Relaxed structures: I-43d Sc4C3(100) on I41/a CaMoO4(001)

1 cell of Sc4C3(100) on 2 of CaMoO4(001), with [010] along [110]; the film is strained by +2.4% and +2.4% in the plane and −1.2% along its normal. The learned potential PET-MAD placed the film on the substrate, for up to three pairs of terminations. DFT then relaxed up to 6 Å on each side of the interface, with the rest of the substrate held and the rest of the film rigid, and the same atoms of each slab alone.

The interface (39 C, 14 Ca, 14 Mo, 56 O and 52 Sc atoms), relaxed in r2SCAN+rVV10:
175
Lattice="5.2092 5.2092 0 -5.2092 5.2092 0 0 0 56" pbc="T T F"
O -0.882 1.164 6.72
O 0.876 4.057 6.718
O -0.882 6.373 6.72
O 0.876 9.266 6.718
Mo -0.004 0.004 7.693
Ca 2.602 2.605 7.746
Mo -0.004 5.213 7.693
Ca 2.602 7.814 7.746
O -1.286 4.317 8.596
O 3.923 4.317 8.596
O -3.926 6.103 8.597
O 1.283 6.103 8.597
O -1.254 1.758 9.532
O 1.255 3.451 9.534
O -1.254 6.967 9.532
O 1.255 8.66 9.534
Mo 0 2.604 10.474
Ca -2.607 5.21 10.47
Ca 2.603 5.21 10.47
Mo 0 7.814 10.474
O 0.802 1.357 11.446
O -0.803 3.852 11.446
O 0.802 6.566 11.446
O -0.803 9.061 11.446
O -3.404 3.867 12.355
O 1.805 3.866 12.355
O -1.805 6.552 12.355
O 3.404 6.552 12.355
Ca 0 0 13.323
Mo -2.605 2.605 13.323
Mo 2.605 2.605 13.323
Ca 0 5.209 13.323
O 1.343 1.805 14.291
O -1.343 3.404 14.291
O 1.343 7.015 14.291
O -1.343 8.613 14.291
O -3.866 4.41 15.181
O 1.343 4.41 15.181
O -1.343 6.008 15.181
O 3.866 6.008 15.181
Ca 0 2.605 16.149
Mo -2.605 5.209 16.149
Mo 2.605 5.209 16.149
Ca 0 7.814 16.149
O -1.805 3.947 17.117
O 3.404 3.947 17.117
O -3.404 6.471 17.117
O 1.805 6.471 17.117
O -0.799 1.262 18.008
O 0.799 3.947 18.008
O -0.799 6.471 18.008
O 0.799 9.156 18.008
Mo 0 0 18.976
Ca -2.605 2.605 18.976
Ca 2.605 2.605 18.976
Mo 0 5.209 18.976
O -1.262 4.41 19.944
O 3.947 4.41 19.944
O -3.947 6.008 19.944
O 1.262 6.008 19.944
O -1.206 1.772 20.801
O 1.228 3.45 20.778
O -1.266 6.925 20.822
O 1.273 8.666 20.858
Ca 2.599 5.255 21.745
Mo -0.025 7.818 21.734
Mo 0 2.644 21.771
Ca -2.629 5.207 21.846
O -0.925 3.825 22.717
O -0.984 8.974 22.711
O 0.947 1.494 22.794
O 0.932 6.783 22.888
O 1.687 3.991 23.495
O 3.458 6.505 23.588
O -1.691 6.261 23.795
O -3.561 4.176 24.005
Mo -2.514 7.86 24.18
Mo 2.409 7.745 24.358
Ca -0.098 0.23 24.549
Ca 0.144 5.189 24.476
O -1.25 8.732 25.238
O -1.478 3.518 25.5
O 1.668 1.833 25.59
O 1.338 6.833 25.814
Sc -2.504 5.232 26.014
Sc -0.325 8.001 26.823
Sc -2.29 2.488 27.16
C -1.209 6.119 27.542
C -3.704 4.276 27.575
Sc 1.967 2.146 27.848
Sc 0.555 4.801 27.922
C -0.315 2.643 28.187
C 3.25 3.997 28.176
Sc 4.881 5.46 28.645
C 1.134 8.684 28.663
Sc -2.163 4.789 29.424
Sc -0.508 7.26 29.59
C 0.607 5.306 29.994
C -3.271 6.609 29.975
Sc -0.019 2.628 30.341
Sc 2.608 4.196 30.284
C 3.983 5.925 30.93
Sc 2.193 7.179 31.259
Sc 0.535 9.865 31.407
C -1.968 3.943 31.62
C -0.7 7.984 31.696
Sc 0.031 5.139 32.041
Sc -2.621 6.76 32.04
C 1.311 3.345 32.595
Sc -0.482 2.066 33.137
Sc 3.106 4.624 33.136
C -4.475 5.373 33.476
C 1.887 6.524 33.478
Sc -2.576 4.157 33.818
Sc -0.012 7.74 33.819
C -1.293 5.948 34.371
Sc 0.499 4.664 34.912
Sc -3.084 7.232 34.913
C -0.718 2.769 35.256
C 3.342 3.922 35.255
Sc 2.589 6.76 35.593
Sc 0.031 10.348 35.594
C 1.311 8.554 36.148
Sc -2.103 4.624 36.689
Sc -0.482 7.275 36.69
C 0.734 5.373 37.029
C -3.322 6.524 37.031
Sc -0.012 2.53 37.372
Sc 2.633 4.157 37.371
C 3.916 5.948 37.923
Sc 2.125 7.232 38.466
Sc 0.499 9.873 38.465
C -1.867 3.922 38.807
C -0.718 7.978 38.809
Sc 0.031 5.139 39.147
Sc -2.621 6.76 39.146
C 1.311 3.345 39.7
Sc -0.482 2.066 40.243
Sc 3.106 4.624 40.241
C -4.475 5.373 40.582
C 1.887 6.524 40.584
Sc -2.576 4.157 40.923
Sc -0.012 7.74 40.924
C -1.293 5.948 41.476
Sc 0.499 4.664 42.017
Sc -3.084 7.232 42.018
C -0.718 2.769 42.361
C 3.342 3.922 42.36
Sc 2.589 6.76 42.698
Sc 0.031 10.348 42.699
C 1.311 8.554 43.253
Sc -2.103 4.624 43.794
Sc -0.482 7.275 43.796
C -3.377 6.453 44.08
C 0.687 5.378 44.158
Sc 2.627 4.189 44.446
Sc 0.034 2.535 44.482
C 3.835 6.02 45.161
Sc 1.984 7.266 45.529
Sc -4.688 4.808 45.623
C -0.742 8.152 45.824
C -2.039 4.004 45.998
Sc -2.503 6.8 46.17
Sc 0.022 5.013 46.336
C 1.32 3.239 46.509
Sc 2.931 4.61 47.24
Sc -0.861 2.046 47.273
C 1.666 6.426 47.671
Sc 0.036 8.005 47.847
C -4.645 5.341 47.862
Sc -2.424 4.431 48.195
C -1.556 6.518 48.462
Sc 1.443 1.996 48.808
C -0.31 3.542 48.805
Sc 0.255 5.503 49.326

The strained slab of I-43d Sc4C3(100) alone (39 C and 52 Sc atoms), relaxed in r2SCAN+rVV10:
91
Lattice="5.2092 5.2092 0 -5.2092 5.2092 0 0 0 35.84" pbc="T T F"
Sc -1.935 4.172 6.547
Sc -0.156 7.911 6.868
C -1.169 6.034 7.44
Sc -3.071 7.208 7.746
C -3.642 3.959 7.76
Sc 0.674 4.797 7.847
C -0.616 2.859 7.986
C 3.255 3.922 8.017
Sc 2.536 7.076 8.359
Sc 4.968 5.292 8.476
C 1.034 8.663 9.047
Sc -2.212 4.723 9.412
Sc -0.566 7.216 9.61
C 0.807 5.451 9.936
C -3.267 6.661 9.851
Sc -0.03 2.598 10.181
Sc 2.629 4.154 10.192
C 3.95 5.971 10.634
Sc 2.142 7.207 11.278
Sc 0.476 9.851 11.287
C -1.914 3.949 11.599
C -0.788 8.025 11.68
Sc 0.008 5.138 11.976
Sc -2.644 6.758 11.975
C 1.287 3.343 12.53
Sc -0.505 2.065 13.072
Sc 3.082 4.622 13.071
C -4.499 5.372 13.411
C 1.863 6.523 13.413
Sc -2.6 4.156 13.753
Sc -0.035 7.738 13.754
C -1.316 5.946 14.306
Sc 0.475 4.663 14.847
Sc -3.108 7.231 14.848
C -0.742 2.767 15.191
C 3.318 3.921 15.19
Sc 2.565 6.758 15.528
Sc 0.008 10.347 15.529
C 1.287 8.553 16.082
Sc -2.127 4.622 16.624
Sc -0.505 7.274 16.625
C 0.71 5.372 16.964
C -3.346 6.523 16.966
Sc -0.035 2.529 17.307
Sc 2.609 4.156 17.306
C 3.893 5.946 17.858
Sc 2.102 7.231 18.401
Sc 0.475 9.872 18.4
C -1.891 3.921 18.742
C -0.742 7.976 18.744
Sc 0.008 5.138 19.082
Sc -2.644 6.758 19.081
C 1.287 3.343 19.635
Sc -0.505 2.065 20.178
Sc 3.082 4.622 20.176
C -4.499 5.372 20.517
C 1.863 6.523 20.519
Sc -2.6 4.156 20.858
Sc -0.035 7.738 20.859
C -1.316 5.946 21.411
Sc 0.475 4.663 21.952
Sc -3.108 7.231 21.953
C -0.742 2.767 22.296
C 3.318 3.921 22.295
Sc 2.565 6.758 22.633
Sc 0.008 10.347 22.634
C 1.287 8.553 23.188
Sc -2.127 4.622 23.729
Sc -0.505 7.274 23.73
C -3.401 6.452 24.015
C 0.663 5.377 24.093
Sc 0.01 2.534 24.417
Sc 2.603 4.187 24.381
C 3.811 6.018 25.096
Sc 1.96 7.265 25.464
Sc -4.712 4.807 25.558
C -0.765 8.151 25.759
C -2.063 4.003 25.933
Sc -2.526 6.798 26.105
Sc -0.001 5.012 26.271
C 1.296 3.238 26.444
Sc -0.885 2.044 27.208
Sc 2.908 4.609 27.175
C 1.642 6.425 27.606
C -4.668 5.34 27.797
Sc 0.013 8.004 27.782
Sc -2.447 4.43 28.13
C -1.579 6.516 28.397
Sc 1.419 1.995 28.743
C -0.333 3.54 28.74
Sc 0.232 5.502 29.261
